Relaxed structures from a DFT study of interstitial H in amorphous InGaZnO4

They can include metastable forms and reference structures, such as a clean host or a free molecule. Learned potentials proposed many of the starting structures, and made any amorphous part.

A periodic cell (Ga24HIn24O96Zn24, charge +1), relaxed in HSE06:
169
Lattice="12.9211 0 0 0 12.9211 0 0 0 12.9211" pbc="T T T"
O 3.595 12.252 0.044
Zn 11.883 5.254 0.106
O 8.33 3.684 0.245
Ga 8.848 6.868 0.181
O 9.045 11.493 0.257
In 3.758 4.617 0.462
O 2.834 6.708 0.517
Ga 9.964 0.1 0.605
O 5.886 7.841 0.631
Ga 4.083 8.164 0.854
O 1.229 11.234 0.89
O 11.416 9.773 1.039
O 6.474 1.505 1.137
O 5.821 4.853 1.099
O 3.477 2.327 1.286
In 7.502 9.869 1.296
O 0.518 2.531 1.417
In 12.01 7.864 1.43
O 9.616 1.679 1.458
Ga 12.477 11.135 1.55
Ga 7.938 2.493 1.618
O 12.858 5.966 1.589
O 11.457 12.687 1.609
O 3.585 9.648 1.779
O 8.12 6.503 1.866
In 11.475 2.71 2.034
Ga 6.22 6.47 1.985
In 2.924 11.568 2.038
Zn 1.734 6.19 2.169
Ga 2.028 3.009 2.277
Zn 4.941 1.469 2.372
O 2.869 4.674 2.354
O 4.505 7.259 2.639
O 0.665 8.601 2.812
O 6.132 10.037 2.832
O 10.8 4.439 2.865
O 8.81 9.96 2.982
Zn 9.379 5.677 3.096
O 3.79 0.081 3.154
O 10.754 7.32 3.171
O 8.121 3.036 3.329
H 0.684 7.763 3.354
O 12.533 11.106 3.415
O 4.971 2.818 3.746
Zn 12.171 5.527 3.7
In 4.214 9.201 3.708
In 11.213 12.674 3.829
O 6.229 5.892 3.945
Ga 9.819 8.702 3.905
O 9.137 0.288 4.046
O 11.57 1.819 3.951
O 1.881 2.719 4.071
Zn 4.094 6.037 4.073
O 0.985 6.404 4.061
O 2.486 10.664 4.054
Ga 0.78 9.928 4.157
Ga 7.237 9.754 4.261
Zn 9.594 2.241 4.354
In 6.616 3.87 4.372
O 8.144 8.185 4.662
Ga 3.532 3.023 4.864
O 8.691 5.347 4.99
In 2.958 12.743 5.033
O 0.952 0.25 5.186
Ga 7.425 6.661 5.22
O 3.364 7.718 5.153
Ga 7.883 12.757 5.249
In 0.218 2.444 5.342
O 5.515 9.477 5.314
O 12.068 4.401 5.448
O 3.795 4.749 5.435
O 10.634 9.469 5.359
O 6.128 0.174 5.505
Ga 1.597 7.323 5.511
O 7.795 10.899 5.628
O 0.573 8.875 5.703
O 11.267 12.336 5.865
O 3.604 1.617 6.065
O 9.576 2.743 6.207
O 6.376 3.468 6.341
In 10.13 4.742 6.478
In 9.801 11.055 6.475
Zn 4.718 8.048 6.631
In 5.628 11.198 6.635
O 3.58 11.632 6.656
Ga 12.877 12.66 6.66
O 6.501 6.894 6.795
O 1.607 3.572 6.948
In 11.723 8.526 6.93
In 5.695 1.619 6.996
O 10.52 6.842 7.041
O 8.672 12.858 6.975
Zn 0.097 4.895 7.079
O 1.281 6.46 7.132
O 12.899 1.491 7.24
In 3.04 5.091 7.31
Ga 9.106 1.637 7.542
Zn 6.68 5.002 7.453
Zn 2.273 10.774 7.7
O 0.45 11.237 7.671
Zn 2.394 1.966 7.751
O 3.875 6.867 7.988
O 5.509 9.584 8.009
O 8.602 5.101 8.099
O 10.697 10.097 8.054
O 11.541 4.321 8.205
O 5.797 12.616 8.225
Zn 6.71 8.117 8.425
O 7.554 1.985 8.529
O 4.373 2.058 8.534
Zn 12.029 2.393 8.645
Ga 9.413 6.728 8.552
Zn 1.73 7.702 8.73
O 2.771 9.31 8.784
O 10.32 1.483 8.883
O 12.749 8.374 8.932
O 8.48 8.26 8.98
O 2.149 0.526 9.095
O 5.909 4.932 9.167
Zn 7.366 0.124 9.272
O 3.091 4.398 9.302
In 12.391 10.439 9.423
In 4.198 0.164 9.525
Ga 4.413 9.553 9.539
Zn 9.419 9.841 9.526
Zn 8.006 3.721 9.578
In 4.429 6.282 9.937
O 8.932 11.82 9.932
O 11.961 12.496 9.944
Ga 11.272 4.657 10.044
O 10.468 6.385 9.969
In 4.854 3.359 10.085
Ga 10.282 0.217 10.175
O 5.491 8.12 10.205
Ga 0.822 0.004 10.263
O 12.775 3.155 10.291
O 2.261 6.675 10.438
O 4.147 11.159 10.44
In 1.456 4.583 10.544
O 1.125 11.108 10.54
O 9.73 3.746 10.567
O 10.887 9.574 10.822
In 11.804 7.623 10.899
O 12.592 5.571 11.147
O 6.567 12.888 11.117
O 4.394 1.561 11.204
O 6.75 3.204 11.153
O 4.785 4.993 11.603
Zn 7.896 11.587 11.637
O 9.934 1.007 11.838
Zn 6.688 8.18 11.802
O 1 0.861 11.86
O 7.613 6.249 11.877
Ga 1.956 7.56 12.023
Zn 6.257 1.565 12.136
O 3.26 8.898 12.089
In 2.341 10.732 12.071
Zn 5.218 11.636 12.059
Ga 9.71 2.906 12.174
O 2.168 3.612 12.22
Zn 0.169 2.583 12.276
O 0.295 8.167 12.343
Ga 6.757 4.69 12.355
O 6.558 10.332 12.37
In 2.84 1.399 12.521
Zn 10.124 9.87 12.587
O 8.557 8.688 12.803
O 11.354 3.385 12.903
O 10.675 6.841 12.907

A periodic cell (Ga24HIn24O96Zn24, charge +1), relaxed in r2SCAN:
169
Lattice="12.9211 0 0 0 12.9211 0 0 0 12.9211" pbc="T T T"
O 10.751 6.825 0.002
O 3.579 12.297 0.025
Zn 11.956 5.235 0.184
Ga 8.922 6.821 0.168
O 9 11.458 0.246
O 8.32 3.679 0.266
In 3.665 4.634 0.426
O 2.901 6.71 0.439
Ga 9.936 0.063 0.6
O 5.868 7.771 0.834
O 1.194 11.291 0.845
Ga 4.056 8.188 0.881
O 6.455 1.475 1.147
O 5.77 4.786 1.129
O 11.387 9.731 1.053
O 3.474 2.392 1.267
In 7.543 9.927 1.33
O 0.468 2.276 1.367
O 9.588 1.646 1.458
In 12.15 7.863 1.48
Ga 12.465 11.089 1.546
Ga 7.918 2.47 1.624
O 0.171 5.968 1.566
O 11.417 12.637 1.619
H 1.409 5.082 1.686
O 3.74 9.803 1.672
Ga 6.394 6.343 1.937
O 8.247 6.382 1.854
In 11.449 2.644 2.025
O 2.277 4.67 2.03
In 2.878 11.631 2.013
Ga 1.934 2.84 2.241
Zn 4.925 1.515 2.365
Zn 1.91 6.948 2.511
O 0.877 8.631 2.615
O 3.906 7.366 2.744
O 10.978 4.5 2.776
O 6.149 10.058 2.86
O 8.846 10.056 3.01
O 3.72 0.178 3.134
Zn 9.553 5.711 3.129
O 10.807 7.369 3.168
O 8.121 3.016 3.336
O 12.53 11.037 3.413
O 4.942 2.948 3.663
Zn 12.408 5.439 3.672
In 4.175 9.303 3.711
O 6.176 6.041 3.849
In 11.208 12.613 3.837
Ga 9.871 8.767 3.869
O 9.113 0.246 4.04
O 11.534 1.792 3.958
Ga 0.805 9.794 4.038
O 2.486 10.686 4.024
O 1.88 2.744 4.052
O 1.162 6.193 4.209
In 6.627 3.946 4.343
Zn 4.138 6.239 4.282
Ga 7.246 9.768 4.289
Zn 9.563 2.171 4.373
O 8.187 8.201 4.604
Ga 3.535 3.064 4.844
O 8.639 5.329 4.926
In 2.951 12.745 5.039
O 0.931 0.26 5.166
Ga 7.446 6.71 5.199
Ga 7.848 12.757 5.248
In 0.208 2.428 5.346
O 3.335 7.82 5.325
O 5.523 9.475 5.324
O 3.856 4.78 5.442
O 10.619 9.53 5.36
O 6.088 0.18 5.468
O 12.064 4.37 5.454
Ga 1.565 7.315 5.559
O 0.53 8.85 5.653
O 7.768 10.9 5.679
O 11.242 12.391 5.899
O 3.61 1.644 6.028
O 9.554 2.742 6.198
O 6.374 3.494 6.31
In 10.123 4.742 6.455
In 9.78 11.092 6.515
Zn 4.693 8.119 6.718
In 5.63 11.182 6.659
O 3.57 11.632 6.678
Ga 12.885 12.637 6.66
O 6.515 6.9 6.766
O 1.613 3.572 6.93
In 11.709 8.543 6.904
In 5.699 1.629 6.979
O 10.497 6.847 7
O 8.624 12.889 6.985
Zn 0.093 4.893 7.085
O 1.279 6.452 7.209
O 0.016 1.47 7.27
In 3.044 5.096 7.316
Zn 6.666 5.022 7.435
Ga 9.068 1.667 7.556
O 0.44 11.187 7.645
Zn 2.38 1.957 7.73
Zn 2.271 10.751 7.726
O 3.982 6.813 8.014
O 8.602 5.105 8.061
O 5.495 9.564 8.06
O 10.672 10.09 8.071
O 11.525 4.316 8.201
O 5.813 12.61 8.22
O 4.353 2.037 8.508
O 7.505 2.005 8.535
Ga 9.417 6.727 8.532
Zn 6.691 8.087 8.46
Zn 12.007 2.381 8.625
Zn 1.678 7.698 8.766
O 2.782 9.261 8.775
O 10.291 1.491 8.887
O 12.715 8.355 8.93
O 2.148 0.49 9.036
O 8.469 8.248 8.974
O 6.013 4.883 9.205
Zn 7.363 0.134 9.283
O 3.121 4.376 9.306
In 12.367 10.415 9.427
In 4.192 0.127 9.508
Zn 9.391 9.823 9.537
Zn 7.949 3.773 9.574
Ga 4.396 9.506 9.612
O 8.918 11.807 9.921
O 11.945 12.484 9.907
In 4.454 6.243 9.965
O 10.439 6.378 9.977
In 4.873 3.311 10.073
Ga 11.245 4.646 10.051
Ga 10.269 0.209 10.17
Ga 0.816 12.905 10.206
O 12.724 3.133 10.277
O 5.513 8.089 10.272
O 2.26 6.651 10.412
In 1.426 4.562 10.495
O 1.14 11.087 10.483
O 4.137 11.138 10.462
O 9.681 3.755 10.564
O 10.855 9.558 10.834
In 11.798 7.601 10.933
O 6.554 12.831 11.121
O 4.401 1.53 11.188
O 6.756 3.136 11.18
O 12.582 5.551 11.159
O 4.807 4.944 11.614
Zn 7.87 11.503 11.598
O 0.982 0.835 11.802
O 9.932 0.993 11.841
Zn 6.665 8.147 11.915
O 7.573 6.232 11.95
Ga 1.98 7.557 11.992
O 3.295 8.906 12.041
Zn 6.239 1.502 12.148
In 2.324 10.728 12.063
Zn 5.194 11.6 12.102
Zn 0.11 2.522 12.228
Ga 9.69 2.903 12.169
O 2.125 3.561 12.163
O 0.337 8.221 12.31
Ga 6.734 4.629 12.363
O 6.526 10.265 12.388
In 2.817 1.414 12.486
Zn 10.112 9.822 12.598
O 11.346 3.383 12.901
O 8.546 8.641 12.854

A periodic cell (Ga24HIn24O96Zn24, charge +1), relaxed in HSE06:
169
Lattice="12.9211 0 0 0 12.9211 0 0 0 12.9211" pbc="T T T"
O 10.742 6.833 0
O 3.568 12.285 0.013
Zn 11.957 5.253 0.179
Ga 8.915 6.83 0.175
O 8.311 3.651 0.25
O 9.011 11.468 0.252
In 3.658 4.647 0.41
O 2.904 6.708 0.436
Ga 9.95 0.071 0.603
O 5.84 7.742 0.842
Ga 4.041 8.187 0.907
O 1.199 11.294 0.865
O 11.41 9.73 1.038
O 6.456 1.477 1.149
O 5.755 4.78 1.106
O 3.455 2.37 1.264
In 7.565 9.96 1.34
O 0.455 2.289 1.371
O 9.597 1.646 1.469
In 12.134 7.862 1.486
Ga 7.923 2.462 1.624
O 0.167 5.982 1.571
Ga 12.47 11.084 1.561
O 11.419 12.627 1.622
H 1.421 5.081 1.677
O 3.752 9.808 1.694
O 8.242 6.349 1.844
Ga 6.396 6.322 1.926
In 11.448 2.657 2.025
O 2.278 4.663 2.012
In 2.887 11.623 2.013
Ga 1.928 2.839 2.234
Zn 4.916 1.515 2.365
Zn 1.882 6.959 2.52
O 0.846 8.638 2.622
O 10.984 4.497 2.782
O 3.87 7.384 2.764
O 6.164 10.059 2.848
O 8.853 10.068 3.021
O 3.725 0.156 3.138
Zn 9.555 5.71 3.133
O 10.784 7.381 3.152
O 8.108 3.021 3.333
O 12.519 11.042 3.423
O 4.924 2.948 3.666
Zn 12.413 5.432 3.684
In 4.168 9.312 3.719
O 6.172 6.013 3.838
In 11.2 12.625 3.823
Ga 9.853 8.764 3.874
O 11.537 1.791 3.95
O 1.87 2.751 4.046
Ga 0.794 9.798 4.042
O 2.475 10.679 4.02
O 9.117 0.253 4.051
O 1.157 6.205 4.222
In 6.607 3.927 4.338
Zn 4.132 6.243 4.289
Ga 7.239 9.775 4.286
Zn 9.561 2.179 4.377
O 8.157 8.193 4.569
Ga 3.519 3.069 4.849
O 8.654 5.339 4.938
In 2.951 12.752 5.033
O 0.948 0.272 5.182
Ga 7.442 6.7 5.183
In 0.205 2.423 5.342
O 3.333 7.823 5.337
O 5.515 9.503 5.31
Ga 7.865 12.747 5.262
O 3.836 4.78 5.449
O 10.595 9.489 5.381
O 6.114 0.184 5.495
O 12.058 4.357 5.459
Ga 1.566 7.323 5.57
O 0.52 8.849 5.658
O 7.778 10.895 5.678
O 11.26 12.346 5.867
O 3.619 1.644 6.023
O 9.55 2.742 6.208
O 6.37 3.494 6.301
In 10.123 4.736 6.465
In 9.794 11.077 6.5
O 3.574 11.626 6.646
Zn 4.69 8.12 6.722
In 5.625 11.192 6.653
Ga 12.879 12.645 6.653
O 6.518 6.9 6.75
O 1.619 3.564 6.929
In 11.705 8.534 6.912
In 5.705 1.635 6.981
O 10.518 6.834 7.015
O 8.661 12.871 6.982
Zn 0.096 4.884 7.077
O 12.891 1.477 7.246
O 1.283 6.449 7.211
In 3.035 5.097 7.32
Zn 6.67 5.024 7.432
Ga 9.085 1.648 7.556
Zn 2.41 1.964 7.732
Zn 2.272 10.751 7.699
O 0.449 11.223 7.666
O 3.989 6.795 8.014
O 5.509 9.562 8.04
O 8.606 5.106 8.065
O 10.687 10.098 8.063
O 11.527 4.322 8.205
O 5.802 12.605 8.222
O 4.374 2.036 8.511
O 7.519 1.988 8.521
Ga 9.429 6.72 8.536
Zn 6.706 8.091 8.453
Zn 12 2.389 8.627
O 2.799 9.259 8.742
Zn 1.681 7.702 8.772
O 10.293 1.48 8.898
O 12.718 8.37 8.928
O 2.16 0.497 9.043
O 8.484 8.245 8.958
O 5.996 4.88 9.195
Zn 7.355 0.123 9.284
O 3.103 4.367 9.301
In 12.374 10.42 9.425
In 4.197 0.135 9.513
Zn 9.411 9.821 9.527
Zn 7.956 3.756 9.57
Ga 4.404 9.513 9.583
O 8.92 11.809 9.936
O 11.953 12.477 9.928
In 4.459 6.247 9.957
O 10.456 6.381 9.976
In 4.862 3.322 10.07
Ga 11.256 4.649 10.051
Ga 10.277 0.202 10.179
Ga 0.827 12.897 10.204
O 12.736 3.146 10.275
O 5.5 8.097 10.268
O 2.271 6.654 10.416
O 4.147 11.138 10.437
In 1.433 4.566 10.507
O 1.141 11.084 10.494
O 9.693 3.755 10.565
O 10.862 9.553 10.832
In 11.803 7.603 10.93
O 6.548 12.837 11.128
O 4.393 1.538 11.181
O 6.74 3.149 11.169
O 12.59 5.553 11.155
O 4.793 4.949 11.599
Zn 7.868 11.526 11.617
O 1.001 0.842 11.79
O 9.944 0.996 11.847
Zn 6.642 8.157 11.943
O 7.566 6.239 11.963
Ga 1.984 7.557 11.995
Zn 6.236 1.515 12.145
O 3.268 8.923 12.08
In 2.304 10.731 12.079
Zn 5.186 11.579 12.084
Zn 0.113 2.522 12.227
Ga 9.701 2.907 12.167
O 2.136 3.566 12.162
O 0.334 8.2 12.299
Ga 6.73 4.632 12.354
O 6.537 10.271 12.407
In 2.824 1.409 12.481
Zn 10.118 9.815 12.602
O 11.346 3.392 12.904
O 8.543 8.649 12.887

A periodic cell (Ga24HIn24O96Zn24, charge +1), relaxed in r2SCAN:
169
Lattice="12.9211 0 0 0 12.9211 0 0 0 12.9211" pbc="T T T"
O 10.71 6.862 0.017
O 3.615 12.325 0.064
Ga 8.874 6.867 0.177
O 8.347 3.705 0.279
O 9.062 11.499 0.262
In 3.718 4.721 0.497
O 2.849 6.772 0.513
Ga 9.987 0.096 0.633
O 5.968 7.882 0.643
Ga 4.135 8.185 0.811
O 1.243 11.24 0.838
O 11.403 9.761 1.027
O 5.822 4.88 1.13
O 6.471 1.518 1.172
O 3.477 2.493 1.33
In 7.463 9.808 1.288
O 0.535 2.622 1.443
O 0.047 5.863 1.376
In 12.12 7.886 1.438
O 9.636 1.677 1.491
Ga 12.499 11.109 1.512
Ga 7.952 2.493 1.635
O 11.501 12.685 1.629
O 3.7 9.709 1.692
O 8.178 6.509 1.883
H 12.353 5.362 1.988
Ga 6.257 6.486 2.012
In 2.921 11.575 2.023
In 11.48 2.73 2.057
Ga 2.009 3.193 2.327
Zn 4.909 1.505 2.367
O 2.828 4.88 2.423
Zn 1.717 6.551 2.382
O 4.534 7.28 2.616
O 0.914 8.421 2.592
O 11.071 4.649 2.73
O 6.139 10.06 2.868
O 8.817 9.903 2.953
O 3.743 0.135 3.136
Zn 9.439 5.635 3.072
O 10.872 7.309 3.25
O 8.225 3.09 3.328
O 12.567 10.969 3.374
In 4.221 9.192 3.679
O 5.009 2.812 3.766
In 11.329 12.629 3.847
O 6.247 5.895 3.936
Ga 9.856 8.699 3.906
O 11.554 1.835 3.968
Zn 4.022 5.965 3.975
Ga 0.844 9.693 3.95
O 2.501 10.608 3.995
O 9.161 0.212 4.05
O 1.901 2.748 4.091
Zn 12.047 5.696 4.106
O 0.977 6.112 4.215
Ga 7.256 9.725 4.273
Zn 9.578 2.121 4.399
In 6.664 3.871 4.378
O 8.193 8.177 4.699
Ga 3.564 3.003 4.886
O 8.732 5.34 4.953
In 2.914 12.723 5.011
O 0.886 0.246 5.122
O 3.338 7.657 5.101
Ga 7.445 6.649 5.21
Ga 7.861 12.743 5.24
O 5.513 9.418 5.331
In 0.231 2.46 5.36
O 3.868 4.731 5.44
O 10.636 9.516 5.352
O 6.104 0.171 5.486
O 11.977 4.363 5.55
Ga 1.565 7.263 5.474
O 0.556 8.815 5.606
O 7.771 10.885 5.641
O 11.251 12.386 5.896
O 3.573 1.591 6.082
O 9.508 2.716 6.212
O 6.406 3.457 6.353
In 10.065 4.711 6.537
In 9.782 11.078 6.487
Zn 4.71 8.004 6.572
In 5.617 11.182 6.634
O 3.556 11.609 6.628
Ga 12.89 12.644 6.66
O 6.514 6.883 6.787
In 11.748 8.561 6.903
In 5.685 1.608 7.01
O 1.579 3.587 6.961
O 10.536 6.855 7.031
O 8.622 12.859 6.993
Zn 0.076 4.918 7.137
O 1.274 6.465 7.169
O 0.034 1.472 7.269
In 3.041 5.104 7.28
Zn 6.643 5.007 7.445
Ga 9.06 1.637 7.577
O 0.463 11.195 7.632
Zn 2.289 10.735 7.696
Zn 2.364 1.971 7.768
O 3.911 6.877 7.969
O 5.488 9.61 8.042
O 8.582 5.142 8.097
O 10.701 10.118 8.061
O 11.512 4.29 8.218
O 5.776 12.618 8.232
Zn 6.687 8.142 8.391
O 4.354 2.071 8.546
Ga 9.397 6.787 8.524
O 7.515 1.998 8.571
Zn 12.048 2.36 8.67
Zn 1.733 7.704 8.724
O 2.757 9.316 8.844
O 10.308 1.506 8.89
O 12.757 8.397 8.92
O 8.459 8.315 8.951
O 2.135 0.556 9.13
O 5.977 4.912 9.204
Zn 7.345 0.124 9.288
O 3.128 4.422 9.285
In 12.398 10.478 9.416
Zn 9.403 9.878 9.525
In 4.184 0.179 9.559
Zn 7.93 3.783 9.596
Ga 4.414 9.553 9.589
In 4.444 6.284 9.934
O 8.924 11.838 9.934
O 11.963 12.544 9.931
Ga 11.203 4.687 10.006
O 10.405 6.427 9.979
In 4.851 3.358 10.117
Ga 10.271 0.237 10.186
O 5.525 8.113 10.207
Ga 0.814 0.053 10.317
O 12.777 3.131 10.306
O 2.263 6.676 10.42
In 1.454 4.581 10.495
O 4.148 11.174 10.485
O 9.681 3.773 10.566
O 1.118 11.148 10.551
In 11.813 7.67 10.845
O 10.883 9.613 10.813
O 12.575 5.601 11.026
O 6.567 12.903 11.134
O 4.385 1.582 11.246
O 6.748 3.198 11.204
O 4.792 5.021 11.626
Zn 7.905 11.597 11.65
Zn 6.736 8.16 11.767
O 0.989 0.889 11.928
O 9.928 1.016 11.857
O 7.635 6.232 11.88
Ga 1.982 7.586 11.999
O 3.316 8.907 12.007
In 2.401 10.759 12.039
Zn 5.231 11.674 12.113
Zn 6.247 1.565 12.173
Ga 9.687 2.907 12.165
O 2.15 3.665 12.218
Zn 0.178 2.628 12.298
O 0.303 8.153 12.327
Ga 6.746 4.695 12.387
O 6.558 10.347 12.361
In 2.833 1.474 12.592
Zn 10.116 9.878 12.577
Zn 11.809 5.26 12.812
O 8.566 8.679 12.754
O 11.335 3.394 12.9

A periodic cell (Ga24HIn24O96Zn24, charge +1), relaxed in HSE06:
169
Lattice="12.9211 0 0 0 12.9211 0 0 0 12.9211" pbc="T T T"
O 10.693 6.867 0.025
O 3.608 12.314 0.059
Ga 8.862 6.877 0.184
O 8.336 3.678 0.271
O 9.085 11.512 0.256
In 3.706 4.732 0.488
O 2.849 6.777 0.514
Ga 10.004 0.106 0.629
O 5.947 7.877 0.648
Ga 4.123 8.186 0.829
O 1.249 11.244 0.849
O 11.425 9.761 1.012
O 5.801 4.888 1.111
O 6.472 1.518 1.174
O 3.462 2.472 1.326
In 7.46 9.812 1.298
O 0.527 2.62 1.445
O 0.016 5.87 1.388
In 12.104 7.888 1.437
O 9.651 1.681 1.497
Ga 12.506 11.107 1.52
Ga 7.958 2.48 1.639
O 11.504 12.677 1.629
O 3.701 9.701 1.721
O 8.163 6.497 1.879
H 12.31 5.372 1.985
Ga 6.248 6.478 2.01
In 2.924 11.56 2.027
In 11.484 2.745 2.058
Ga 2.007 3.184 2.32
Zn 4.901 1.501 2.37
O 2.813 4.872 2.401
Zn 1.692 6.542 2.38
O 4.543 7.276 2.635
O 0.884 8.419 2.595
O 11.074 4.651 2.735
O 6.142 10.052 2.868
O 8.812 9.906 2.954
O 3.747 0.109 3.138
Zn 9.448 5.663 3.079
O 10.856 7.318 3.24
O 8.199 3.066 3.337
O 12.563 10.976 3.377
In 4.222 9.191 3.691
O 4.984 2.815 3.767
In 11.313 12.636 3.825
O 6.255 5.864 3.937
Ga 9.839 8.696 3.905
Ga 0.834 9.693 3.948
O 11.559 1.831 3.956
Zn 4.022 5.962 3.987
O 2.493 10.596 3.993
O 9.164 0.214 4.057
O 1.891 2.759 4.09
Zn 12.061 5.68 4.109
O 0.981 6.125 4.224
Ga 7.25 9.728 4.275
Zn 9.58 2.125 4.406
In 6.642 3.848 4.374
O 8.168 8.165 4.666
Ga 3.546 3.007 4.893
O 8.757 5.353 4.962
In 2.925 12.726 5.008
O 0.917 0.26 5.139
O 3.336 7.664 5.106
Ga 7.448 6.635 5.201
Ga 7.876 12.733 5.249
O 5.508 9.438 5.33
In 0.23 2.451 5.353
O 10.613 9.485 5.364
O 6.127 0.169 5.514
O 3.851 4.729 5.453
Ga 1.567 7.273 5.482
O 11.975 4.349 5.551
O 0.542 8.812 5.607
O 7.784 10.881 5.639
O 11.274 12.345 5.857
O 3.586 1.592 6.08
O 9.512 2.716 6.223
O 6.405 3.452 6.346
In 10.069 4.706 6.542
In 9.8 11.07 6.472
Zn 4.715 8 6.571
In 5.615 11.189 6.636
O 3.564 11.603 6.605
Ga 12.889 12.652 6.646
O 6.522 6.881 6.776
In 11.74 8.557 6.905
In 5.691 1.611 7.015
O 1.588 3.58 6.961
O 10.556 6.848 7.045
O 8.659 12.847 6.983
Zn 0.083 4.907 7.126
O 12.911 1.48 7.244
O 1.281 6.463 7.169
In 3.031 5.107 7.289
Zn 6.649 5.006 7.447
Ga 9.075 1.622 7.578
O 0.467 11.228 7.648
Zn 2.286 10.743 7.676
Zn 2.392 1.977 7.769
O 3.922 6.86 7.97
O 5.511 9.616 8.035
O 10.713 10.127 8.05
O 8.59 5.141 8.099
O 11.514 4.298 8.218
O 5.768 12.62 8.237
Zn 6.702 8.144 8.386
Ga 9.409 6.78 8.527
O 7.53 1.984 8.562
O 4.373 2.072 8.551
Zn 12.042 2.371 8.666
Zn 1.733 7.71 8.731
O 2.777 9.315 8.806
O 10.31 1.497 8.899
O 8.476 8.31 8.938
O 12.758 8.413 8.917
O 2.146 0.557 9.128
O 5.959 4.911 9.196
Zn 7.338 0.12 9.297
O 3.11 4.417 9.286
In 12.4 10.486 9.412
Zn 9.419 9.879 9.515
In 4.188 0.188 9.563
Zn 7.94 3.768 9.598
Ga 4.422 9.562 9.563
In 4.444 6.286 9.928
O 8.925 11.843 9.947
Ga 11.213 4.689 10.003
O 10.422 6.429 9.979
O 11.968 12.538 9.95
In 4.841 3.37 10.116
Ga 10.278 0.233 10.194
O 5.51 8.12 10.205
Ga 0.824 0.047 10.309
O 12.79 3.143 10.3
O 2.272 6.683 10.427
In 1.459 4.586 10.511
O 4.15 11.176 10.467
O 9.693 3.777 10.571
O 1.12 11.145 10.551
In 11.82 7.674 10.832
O 10.891 9.608 10.808
O 12.58 5.602 11.018
O 6.562 12.91 11.145
O 4.377 1.589 11.239
O 6.732 3.213 11.197
O 4.772 5.024 11.615
Zn 7.904 11.618 11.672
Zn 6.715 8.166 11.782
O 1.01 0.896 11.909
O 9.942 1.025 11.86
O 7.625 6.237 11.893
Ga 1.982 7.591 12.005
O 3.288 8.927 12.041
In 2.389 10.772 12.044
Zn 5.226 11.664 12.098
Zn 6.244 1.579 12.172
Ga 9.699 2.914 12.168
O 2.151 3.672 12.224
Zn 0.181 2.626 12.296
O 0.293 8.124 12.319
Ga 6.738 4.699 12.385
O 6.565 10.357 12.384
In 2.839 1.468 12.587
Zn 10.119 9.874 12.582
Zn 11.807 5.279 12.802
O 8.557 8.687 12.776
O 11.339 3.405 12.903
